Relaxed structures from a DFT study of the reaction Cu(hfac)(vtms)* → Cu(vtms)* + hfac* on Al-terminated θ-CuAl2(001) precovered with 5.5 CH3 per nm²

They can include metastable forms and reference structures, such as a clean host or a free molecule. Learned potentials proposed many of the starting structures, and made any amorphous part.

A slab (Al80C10Cu30H30), relaxed in rev-vdW-DF2 with the first 60 atoms held:
150
Lattice="13.5152 0 0 0 13.5152 0 0 0 27.5" pbc="T T F"
Al 2.275 0.068 6
Al 5.474 0.428 6
Al 13.447 2.275 6
Al 3.131 2.635 6
Al 7.681 2.771 6
Al 10.88 3.131 6
Al 5.338 4.978 6
Al 8.537 5.338 6
Al 13.087 5.474 6
Al 2.771 5.834 6
Al 10.744 7.681 6
Al 0.428 8.041 6
Al 4.978 8.177 6
Al 8.177 8.537 6
Al 2.635 10.384 6
Al 5.834 10.744 6
Al 10.384 10.88 6
Al 0.068 11.24 6
Al 8.041 13.087 6
Al 11.24 13.447 6
Cu 0 0 7.218
Cu 9.461 1.352 7.218
Cu 5.406 2.703 7.218
Cu 1.352 4.055 7.218
Cu 10.812 5.406 7.218
Cu 6.758 6.758 7.218
Cu 2.703 8.109 7.218
Cu 12.164 9.461 7.218
Cu 8.109 10.812 7.218
Cu 4.055 12.164 7.218
Al 3.987 0.924 8.435
Al 7.186 1.284 8.435
Al 11.736 1.419 8.435
Al 1.419 1.779 8.435
Al 9.393 3.627 8.435
Al 12.591 3.987 8.435
Al 3.627 4.122 8.435
Al 6.826 4.482 8.435
Al 1.284 6.33 8.435
Al 4.482 6.69 8.435
Al 9.033 6.826 8.435
Al 12.232 7.186 8.435
Al 6.69 9.033 8.435
Al 9.889 9.393 8.435
Al 0.924 9.529 8.435
Al 4.122 9.889 8.435
Al 12.096 11.736 8.435
Al 1.779 12.096 8.435
Al 6.33 12.232 8.435
Al 9.529 12.591 8.435
Cu 0 0 9.653
Cu 9.461 1.352 9.653
Cu 5.406 2.703 9.653
Cu 1.352 4.055 9.653
Cu 10.812 5.406 9.653
Cu 6.758 6.758 9.653
Cu 2.703 8.109 9.653
Cu 12.164 9.461 9.653
Cu 8.109 10.812 9.653
Cu 4.055 12.164 9.653
Al 2.277 0.101 10.769
Al 5.515 0.432 10.776
Al 3.138 2.665 10.816
Al 7.713 2.815 10.778
Al 5.292 5.003 10.836
Al 8.55 5.366 10.824
Al 4.983 8.138 10.819
Al 8.274 8.512 10.83
Al 2.572 10.393 10.752
Al 5.833 10.708 10.769
Al 10.412 10.874 10.78
Al 8.039 13.096 10.804
Al 11.254 13.459 10.804
Al 13.364 2.297 10.858
Al 2.781 5.82 10.864
Al 10.758 7.657 10.913
Al 0.416 7.961 10.893
Al 0.004 11.242 10.892
Al 10.847 3.125 10.987
Al 13.077 5.465 10.954
Cu 9.471 1.339 12.141
Cu 5.357 2.72 12.108
Cu 1.392 4.034 12.118
Cu 6.767 6.774 12.109
Cu 2.763 8.064 12.113
Cu 8.148 10.815 12.083
Cu 4.088 12.161 12.077
Cu 10.752 5.351 12.19
Cu 12.147 9.436 12.153
Cu 13.456 13.472 12.157
Al 6.927 4.382 12.936
Al 9.743 12.504 12.908
Al 3.994 0.857 13.044
Al 1.468 1.658 12.992
Al 6.663 9.135 12.973
Al 1.012 9.584 13.008
Al 1.824 12.063 13.043
Al 7.163 1.276 13.077
Al 4.114 9.949 13.052
Al 6.377 12.288 13.066
Al 12.624 3.993 13.191
Al 1.486 6.255 13.25
Al 12.004 7.211 13.302
Al 10.02 9.818 13.416
Al 11.577 0.897 13.505
Al 9.447 3.439 13.524
Al 3.433 3.552 13.493
Al 8.816 6.272 13.478
Al 4.726 7.264 13.5
Al 12.376 11.569 13.557
C 12.994 3.689 15.127
C 1.612 6.556 15.222
H 13.396 2.686 15.328
C 12.001 7.263 15.29
H 0.264 4.409 15.392
C 8.67 6.518 15.449
H 1.771 7.63 15.413
C 9.565 9.938 15.367
C 11.631 0.815 15.503
C 9.3 3.197 15.512
C 3.618 3.619 15.475
C 4.993 7.091 15.47
C 12.803 11.266 15.498
H 2.493 6.016 15.591
H 11.021 7.634 15.611
H 8.541 9.58 15.553
H 9.575 11.011 15.619
H 12.137 6.265 15.729
H 5.845 7.738 15.73
H 12.769 7.938 15.691
H 13.065 10.212 15.676
H 12.626 0.486 15.84
H 9.221 2.127 15.756
H 4.254 2.775 15.785
H 8.368 3.687 15.833
H 12.13 3.85 15.786
H 5.258 6.07 15.777
H 7.722 6.059 15.769
H 0.75 6.231 15.812
H 8.659 7.566 15.77
H 0.136 11.883 15.835
H 10.895 0.076 15.856
H 2.629 3.498 15.945
H 4.07 4.538 15.866
H 11.404 1.77 15.982
H 9.492 6.006 15.968
H 10.117 3.627 16.11
H 4.122 7.42 16.053
H 10.253 9.427 16.053
H 11.937 11.507 16.132
